Relaxed surfaces of SnMg22Te24 (Amm2)

Miller indices refer to the conventional cell with roughly a = 27.2 Å, b = 9.1 Å, c = 12.8 Å. A slab's termination, or an adsorbate's site, needn't be the most stable one. Unless it was free, the lattice is the bulk crystal's, which may come from another functional.

A (010) slab (66 Mg, 3 Sn and 72 Te atoms), relaxed in r2SCAN+rVV10:
141
Lattice="12.761 0 0 0 27.2275 0 0 0 28.2294" pbc="T T F"
Te 11.3 4.45 7.115
Te 11.308 9.043 7.068
Te 11.29 13.614 7.08
Te 11.308 18.184 7.068
Te 11.3 22.777 7.115
Te 11.285 0 7.375
Mg 10.145 6.766 7.833
Mg 10.153 11.323 7.847
Mg 10.153 15.904 7.847
Mg 10.145 20.461 7.833
Mg 9.902 2.35 8.003
Mg 9.902 24.878 8.003
Te 1.666 6.697 9.348
Te 1.698 11.316 9.318
Te 1.698 15.912 9.318
Te 1.666 20.531 9.348
Mg 0.167 9.025 9.376
Mg 0.173 13.614 9.369
Mg 0.167 18.203 9.376
Te 7.698 1.992 9.523
Te 1.658 2.189 9.505
Mg 0.009 4.518 9.505
Te 7.899 6.771 9.501
Te 7.896 11.327 9.514
Te 7.896 15.901 9.514
Te 7.899 20.457 9.501
Mg 0.009 22.709 9.505
Te 1.658 25.039 9.505
Te 7.698 25.236 9.523
Sn 12.756 0 9.741
Mg 6.661 4.388 10.076
Mg 6.518 9.041 10.084
Mg 6.523 13.614 10.082
Mg 6.518 18.187 10.084
Mg 6.661 22.839 10.076
Te 4.782 0 11.714
Mg 9.437 2.142 11.672
Mg 2.895 6.745 11.75
Te 11.138 9.046 11.716
Mg 2.89 11.33 11.728
Te 11.138 13.614 11.714
Mg 2.89 15.898 11.728
Te 11.138 18.181 11.716
Mg 2.895 20.483 11.75
Mg 9.437 25.085 11.672
Te 11.03 4.441 11.79
Te 4.607 4.495 11.848
Te 4.607 22.732 11.848
Te 11.03 22.787 11.79
Mg 9.556 6.779 11.863
Te 4.562 9.043 11.912
Mg 9.58 11.33 11.874
Te 4.573 13.614 11.914
Mg 9.58 15.898 11.874
Te 4.562 18.185 11.912
Mg 9.556 20.449 11.863
Te 11.193 0 12.05
Mg 2.971 2.179 11.994
Mg 2.971 25.049 11.994
Sn 6.085 0 14.115
Te 1.31 2.07 14.115
Te 7.88 2.199 14.115
Mg 12.66 4.394 14.115
Mg 6.178 4.525 14.115
Te 1.417 6.752 14.115
Te 7.878 6.759 14.115
Mg 6.246 9.044 14.115
Mg 12.6 9.044 14.115
Te 1.438 11.332 14.115
Te 7.89 11.325 14.115
Mg 6.261 13.614 14.115
Mg 12.596 13.614 14.115
Te 1.438 15.896 14.115
Te 7.89 15.903 14.115
Mg 6.246 18.184 14.115
Mg 12.6 18.184 14.115
Te 1.417 20.475 14.115
Te 7.878 20.468 14.115
Mg 6.178 22.703 14.115
Mg 12.66 22.833 14.115
Te 7.88 25.029 14.115
Te 1.31 25.158 14.115
Te 11.193 0 16.18
Mg 2.971 2.179 16.235
Mg 2.971 25.049 16.235
Te 4.562 9.043 16.318
Te 4.573 13.614 16.315
Te 4.562 18.185 16.318
Te 11.03 4.441 16.44
Te 4.607 4.495 16.382
Mg 9.556 6.779 16.366
Mg 9.58 11.33 16.355
Mg 9.58 15.898 16.355
Mg 9.556 20.449 16.366
Te 4.607 22.732 16.382
Te 11.03 22.787 16.44
Te 4.782 0 16.516
Mg 2.895 6.745 16.48
Te 11.138 9.046 16.513
Mg 2.89 11.33 16.501
Te 11.138 13.614 16.516
Mg 2.89 15.898 16.501
Te 11.138 18.181 16.513
Mg 2.895 20.483 16.48
Mg 9.437 2.142 16.557
Mg 9.437 25.085 16.557
Mg 6.518 9.041 18.145
Mg 6.523 13.614 18.148
Mg 6.518 18.187 18.145
Mg 6.661 4.388 18.153
Mg 6.661 22.839 18.153
Sn 12.756 0 18.488
Te 7.698 1.992 18.706
Te 1.658 2.189 18.724
Mg 0.009 4.518 18.724
Te 7.899 6.771 18.728
Te 7.896 11.327 18.715
Te 7.896 15.901 18.715
Te 7.899 20.457 18.728
Mg 0.009 22.709 18.724
Te 1.658 25.039 18.724
Te 7.698 25.236 18.706
Te 1.666 6.697 18.881
Mg 0.167 9.025 18.854
Te 1.698 11.316 18.912
Mg 0.173 13.614 18.86
Te 1.698 15.912 18.912
Mg 0.167 18.203 18.854
Te 1.666 20.531 18.881
Mg 9.902 2.35 20.226
Mg 9.902 24.878 20.226
Mg 10.145 6.766 20.396
Mg 10.153 11.323 20.382
Mg 10.153 15.904 20.382
Mg 10.145 20.461 20.396
Te 11.285 0 20.854
Te 11.3 4.45 21.115
Te 11.29 13.614 21.15
Te 11.3 22.777 21.115
Te 11.308 9.043 21.162
Te 11.308 18.184 21.162

A (001) slab (44 Mg, 2 Sn and 48 Te atoms), relaxed in r2SCAN+rVV10 with the first 35 atoms held:
94
Lattice="9.1107 0 0 0 27.2275 0 0 0 27.0872" pbc="T T F"
Te 4.555 2.192 11.869
Te 4.555 6.727 11.949
Te 4.555 20.501 11.949
Te 4.555 25.035 11.869
Te 0 6.762 11.961
Te 0 11.329 11.956
Te 4.555 11.319 11.954
Te 0 15.898 11.956
Te 4.555 15.908 11.954
Te 0 20.465 11.961
Te 0 2.031 12.116
Te 0 25.196 12.116
Mg 0 4.401 13.453
Mg 0 9.043 13.547
Mg 4.555 9.026 13.541
Mg 0 13.614 13.547
Mg 4.555 13.614 13.54
Mg 0 18.185 13.547
Mg 4.555 18.201 13.541
Mg 0 22.827 13.453
Sn 4.555 0 13.639
Mg 4.555 4.495 13.609
Mg 4.555 22.732 13.609
Te 2.156 0 14.986
Te 6.955 0 14.986
Te 2.248 4.46 15.148
Te 6.863 4.46 15.148
Te 2.279 9.038 15.145
Te 6.831 9.038 15.145
Te 2.279 13.614 15.145
Te 6.832 13.614 15.145
Te 2.279 18.189 15.145
Te 6.831 18.189 15.145
Te 2.248 22.767 15.148
Te 6.863 22.767 15.148
Sn 0 0 7.013
Te 2.374 0 8.542
Te 6.736 0 8.542
Te 2.106 9.026 8.744
Te 7.004 9.026 8.744
Te 2.454 13.614 8.749
Te 6.657 13.614 8.749
Te 2.106 18.202 8.744
Te 7.004 18.202 8.744
Te 2.385 4.385 8.834
Te 6.726 4.385 8.834
Te 2.385 22.843 8.834
Te 6.726 22.843 8.834
Mg 4.555 9.007 9.721
Mg 0 13.614 9.711
Mg 4.555 18.22 9.721
Mg 0 4.302 10.054
Mg 0 22.925 10.054
Mg 2.253 6.722 10.236
Mg 6.858 6.722 10.236
Mg 2.28 11.317 10.249
Mg 6.831 11.317 10.249
Mg 2.28 15.911 10.249
Mg 6.831 15.911 10.249
Mg 2.253 20.506 10.236
Mg 6.858 20.506 10.236
Mg 2.198 2.086 10.334
Mg 6.913 2.086 10.334
Mg 2.198 25.142 10.334
Mg 6.913 25.142 10.334
Mg 2.339 2.016 16.836
Mg 6.771 2.016 16.836
Mg 2.28 6.748 16.821
Mg 6.831 6.748 16.821
Mg 2.277 11.323 16.833
Mg 6.833 11.323 16.833
Mg 2.277 15.905 16.833
Mg 6.833 15.905 16.833
Mg 2.28 20.48 16.821
Mg 6.831 20.48 16.821
Mg 2.339 25.211 16.836
Mg 6.771 25.211 16.836
Mg 4.555 4.472 17.296
Mg 4.555 22.756 17.296
Mg 0 9.007 17.415
Mg 4.555 13.614 17.429
Mg 0 18.221 17.415
Te 0 1.4 18.326
Te 0 6.526 18.348
Te 4.555 6.908 18.335
Te 4.555 20.32 18.335
Te 0 20.701 18.348
Te 0 25.827 18.326
Te 4.555 2.095 18.448
Te 4.555 11.145 18.354
Te 0 11.472 18.36
Te 0 15.756 18.36
Te 4.555 16.083 18.354
Te 4.555 25.133 18.448
